Relaxed structures: R-3c Ga2O3(0001) on P63/mmc MoSe2(0001)

3 cells of Ga2O3(0001) on 7 of MoSe2(0001), with [1-100] along [5-4-10]; the film is strained by +1.4% and +1.4% in the plane and −0.9% along its normal. The learned potential PET-MAD placed the film on the substrate, for up to three pairs of terminations. DFT then relaxed up to 6 Å on each side of the interface, with the rest of the substrate held and the rest of the film rigid, and the same atoms of each slab alone.

The interface (48 Ga, 28 Mo, 72 O and 56 Se atoms), relaxed in r2SCAN+rVV10:
204
Lattice="-1.655 8.5995 0 -6.6199 -5.733 0 0 0 56" pbc="T T F"
Se -6.615 -1.911 7.137
Se -3.305 -1.911 7.137
Se -4.96 0.955 7.137
Se -1.65 0.955 7.137
Se -6.615 3.822 7.137
Se -3.305 3.822 7.137
Se -1.65 6.688 7.137
Mo -6.617 -3.823 8.792
Mo -4.962 -0.956 8.792
Mo -1.652 -0.956 8.792
Mo -6.617 1.91 8.792
Mo -3.307 1.91 8.792
Mo -4.962 4.777 8.792
Mo -1.652 4.777 8.792
Se -6.617 -1.912 10.441
Se -3.307 -1.912 10.441
Se -4.962 0.954 10.441
Se -1.653 0.954 10.441
Se -6.617 3.821 10.441
Se -3.308 3.821 10.441
Se -1.653 6.687 10.441
Se -6.62 -3.822 13.726
Se -4.965 -0.955 13.726
Se -1.655 -0.956 13.726
Se -6.62 1.911 13.726
Se -3.31 1.911 13.726
Se -4.965 4.777 13.726
Se -1.655 4.777 13.726
Mo -6.62 -1.911 15.385
Mo -3.31 -1.911 15.385
Mo -4.965 0.956 15.385
Mo -1.655 0.955 15.385
Mo -6.62 3.822 15.385
Mo -3.31 3.822 15.385
Mo -1.655 6.689 15.385
Se -6.62 -3.822 17.044
Se -4.965 -0.955 17.044
Se -1.655 -0.956 17.044
Se -6.62 1.911 17.044
Se -3.31 1.911 17.044
Se -4.965 4.777 17.044
Se -1.655 4.777 17.044
Se -6.62 -1.911 20.289
Se -3.31 -1.911 20.289
Se -4.965 0.956 20.289
Se -1.655 0.955 20.289
Se -6.62 3.822 20.289
Se -3.31 3.822 20.289
Se -1.655 6.689 20.289
Mo -6.62 -3.822 21.948
Mo -4.965 -0.955 21.948
Mo -1.655 -0.956 21.948
Mo -6.62 1.911 21.948
Mo -3.31 1.911 21.948
Mo -4.965 4.777 21.948
Mo -1.655 4.777 21.948
Se -6.62 -1.911 23.607
Se -3.31 -1.911 23.607
Se -4.965 0.956 23.607
Se -1.655 0.955 23.607
Se -6.62 3.822 23.607
Se -3.31 3.822 23.607
Se -1.655 6.689 23.607
Se -6.606 -3.818 26.854
Se -4.944 -0.954 26.868
Se -1.644 -0.95 26.889
Se -6.608 1.914 26.855
Se -3.296 1.918 26.853
Se -4.952 4.797 26.865
Se -1.638 4.791 26.856
Mo -6.611 -1.91 28.51
Mo -3.302 -1.907 28.545
Mo -4.954 0.968 28.512
Mo -1.64 0.979 28.521
Mo -6.604 3.82 28.512
Mo -3.293 3.828 28.505
Mo -1.626 6.692 28.529
Se -6.595 -3.819 30.17
Se -4.974 -0.939 30.17
Se -1.624 -0.924 30.178
Se -6.595 1.917 30.182
Se -3.303 1.93 30.173
Se -4.943 4.764 30.174
Se -1.647 4.772 30.173
Ga -1.334 -0.528 32.935
Ga -4.633 3.329 33.127
O -6.925 -3.103 33.226
Ga -6.27 -1.444 33.166
O -4.506 -1.185 33.247
O -7.401 -0.061 33.21
O -2.427 0.872 33.211
O -5.26 1.655 33.212
O -7.855 2.64 33.203
O -2.869 3.601 33.212
O -5.77 4.703 33.24
O -3.622 6.416 33.228
Ga -5.754 -4.336 34.086
Ga -4.06 0.458 34.09
Ga -2.42 5.234 34.086
Ga -6.842 1.413 34.438
Ga -1.868 2.36 34.438
Ga -3.523 -2.415 34.466
O -5.223 -2.846 35.433
O -3.06 -0.726 35.443
O -5.617 0.159 35.416
O -0.642 1.125 35.431
O -3.56 1.931 35.415
O -6.369 3.084 35.417
O -1.399 4.049 35.416
O -3.96 4.93 35.428
O -1.906 6.698 35.429
Ga -6.286 -1.454 36.281
Ga -1.314 -0.502 36.256
Ga -4.633 3.314 36.278
Ga -5.736 -4.32 36.845
Ga -4.07 0.446 36.846
Ga -2.424 5.233 36.845
O -6.782 -2.907 37.658
O -4.779 -1.16 37.66
O -7.294 -0.302 37.655
O -2.324 0.656 37.654
O -5.122 1.863 37.65
O -8.086 2.661 37.653
O -3.122 3.616 37.653
O -5.641 4.473 37.654
O -3.471 6.644 37.655
Ga -3.526 -2.413 38.452
Ga -6.836 1.409 38.452
Ga -1.871 2.364 38.452
Ga -6.283 -1.458 39.06
Ga -1.318 -0.503 39.06
Ga -4.628 3.319 39.06
O -5.03 -2.705 39.865
O -3.023 -0.964 39.865
O -5.833 0.251 39.865
O -0.868 1.206 39.865
O -3.375 2.072 39.865
O -6.333 2.858 39.865
O -1.368 3.813 39.865
O -4.178 5.028 39.865
O -1.72 6.85 39.865
Ga -5.732 -4.324 40.67
Ga -4.077 0.454 40.67
Ga -2.423 5.231 40.67
Ga -3.526 -2.414 41.278
Ga -6.836 1.408 41.278
Ga -1.871 2.363 41.278
O -6.738 -3.164 42.081
O -4.578 -0.997 42.081
O -7.536 -0.213 42.081
O -2.571 0.743 42.081
O -5.083 1.614 42.081
O -7.888 2.825 42.081
O -2.923 3.78 42.081
O -5.881 4.565 42.081
O -3.428 6.391 42.081
Ga -6.284 -1.458 42.885
Ga -1.319 -0.502 42.885
Ga -4.629 3.32 42.885
Ga -5.731 -4.325 43.493
Ga -4.076 0.453 43.493
Ga -2.421 5.23 43.493
O -5.281 -2.616 44.299
O -2.823 -0.794 44.299
O -5.781 -0.009 44.299
O -0.817 0.947 44.299
O -3.626 2.162 44.299
O -6.133 3.028 44.299
O -1.168 3.983 44.299
O -4.127 4.769 44.299
O -1.971 6.939 44.299
Ga -3.525 -2.413 45.114
Ga -6.835 1.409 45.114
Ga -1.871 2.364 45.114
Ga -6.283 -1.458 45.683
Ga -1.318 -0.502 45.683
Ga -4.628 3.32 45.683
O -6.957 -3.077 46.531
O -4.546 -1.232 46.53
O -7.349 -0.068 46.53
O -2.384 0.888 46.53
O -5.302 1.701 46.531
O -7.856 2.59 46.53
O -2.891 3.546 46.53
O -5.694 4.71 46.53
O -3.647 6.478 46.531
Ga -5.732 -4.325 47.517
Ga -4.077 0.452 47.517
Ga -2.422 5.23 47.517
Ga -3.525 -2.415 47.882
Ga -6.835 1.407 47.882
Ga -1.87 2.362 47.882
O -5.165 -2.844 48.739
O -3.078 -0.779 48.74
O -5.643 0.202 48.74
O -0.678 1.157 48.74
O -3.51 1.934 48.739
O -6.388 3.043 48.74
O -1.423 3.998 48.74
O -3.988 4.979 48.74
O -1.855 6.711 48.739
Ga -6.284 -1.459 48.841
Ga -1.319 -0.503 48.841
Ga -4.629 3.318 48.841

The strained slab of R-3c Ga2O3(0001) alone (48 Ga and 72 O atoms), relaxed in r2SCAN+rVV10:
120
Lattice="-1.655 8.5995 0 -6.6199 -5.733 0 0 0 28.8" pbc="T T F"
O -6.922 -3.117 6.642
Ga -6.281 -1.456 6.583
O -4.522 -1.179 6.642
Ga -1.316 -0.5 6.583
O -7.4 -0.07 6.642
O -2.435 0.886 6.642
O -5.267 1.66 6.641
O -7.832 2.643 6.641
Ga -4.627 3.322 6.583
O -2.868 3.598 6.642
O -5.745 4.708 6.641
O -3.612 6.438 6.641
Ga -5.73 -4.322 7.494
Ga -4.074 0.455 7.494
Ga -2.42 5.233 7.494
Ga -3.523 -2.411 7.858
Ga -6.833 1.411 7.858
Ga -1.868 2.366 7.858
O -5.218 -2.844 8.846
O -3.051 -0.727 8.847
O -5.61 0.16 8.846
O -0.646 1.115 8.847
O -3.563 1.933 8.847
O -6.362 3.094 8.847
O -1.396 4.05 8.847
O -3.955 4.937 8.847
O -1.908 6.711 8.847
Ga -6.282 -1.455 9.705
Ga -1.317 -0.5 9.705
Ga -4.627 3.322 9.705
Ga -5.73 -4.322 10.259
Ga -4.075 0.456 10.258
Ga -2.42 5.233 10.258
O -6.777 -2.91 11.079
O -4.775 -1.158 11.079
O -7.293 -0.299 11.079
O -2.328 0.656 11.079
O -5.122 1.868 11.079
O -8.085 2.664 11.079
O -3.12 3.62 11.079
O -5.638 4.478 11.079
O -3.467 6.645 11.08
Ga -3.524 -2.411 11.877
Ga -6.834 1.411 11.877
Ga -1.869 2.366 11.877
Ga -6.281 -1.456 12.485
Ga -1.316 -0.501 12.485
Ga -4.626 3.321 12.485
O -5.028 -2.703 13.29
O -3.021 -0.962 13.29
O -5.831 0.253 13.29
O -0.866 1.208 13.29
O -3.373 2.075 13.29
O -6.331 2.86 13.29
O -1.366 3.816 13.29
O -4.176 5.03 13.29
O -1.718 6.852 13.29
Ga -5.731 -4.322 14.095
Ga -4.076 0.456 14.095
Ga -2.421 5.233 14.095
Ga -3.524 -2.412 14.703
Ga -6.834 1.41 14.703
Ga -1.869 2.366 14.703
O -6.736 -3.162 15.506
O -4.576 -0.995 15.506
O -7.534 -0.21 15.506
O -2.569 0.745 15.506
O -5.081 1.616 15.506
O -7.886 2.827 15.506
O -2.921 3.783 15.506
O -5.879 4.567 15.506
O -3.426 6.393 15.506
Ga -6.282 -1.456 16.31
Ga -1.317 -0.5 16.31
Ga -4.627 3.322 16.31
Ga -5.729 -4.323 16.918
Ga -4.074 0.455 16.918
Ga -2.419 5.232 16.918
O -5.279 -2.614 17.724
O -2.821 -0.792 17.723
O -5.78 -0.006 17.724
O -0.815 0.949 17.724
O -3.624 2.164 17.724
O -6.131 3.03 17.723
O -1.167 3.986 17.723
O -4.125 4.771 17.724
O -1.969 6.941 17.724
Ga -3.524 -2.411 18.539
Ga -6.834 1.411 18.539
Ga -1.869 2.367 18.539
Ga -6.281 -1.456 19.108
Ga -1.317 -0.5 19.108
Ga -4.626 3.322 19.108
O -6.956 -3.074 19.955
O -4.544 -1.23 19.955
O -7.347 -0.065 19.955
O -2.382 0.89 19.955
O -5.301 1.703 19.955
O -7.854 2.592 19.955
O -2.889 3.548 19.955
O -5.692 4.712 19.955
O -3.646 6.481 19.955
Ga -5.73 -4.323 20.942
Ga -4.075 0.455 20.942
Ga -2.42 5.232 20.942
Ga -3.523 -2.413 21.306
Ga -6.833 1.409 21.306
Ga -1.868 2.365 21.306
O -5.164 -2.841 22.163
O -3.076 -0.777 22.165
O -5.641 0.204 22.165
O -0.676 1.159 22.165
O -3.509 1.936 22.163
O -6.386 3.045 22.165
O -1.421 4.001 22.165
O -3.986 4.981 22.165
O -1.854 6.714 22.163
Ga -6.283 -1.457 22.266
Ga -1.318 -0.501 22.266
Ga -4.628 3.321 22.266
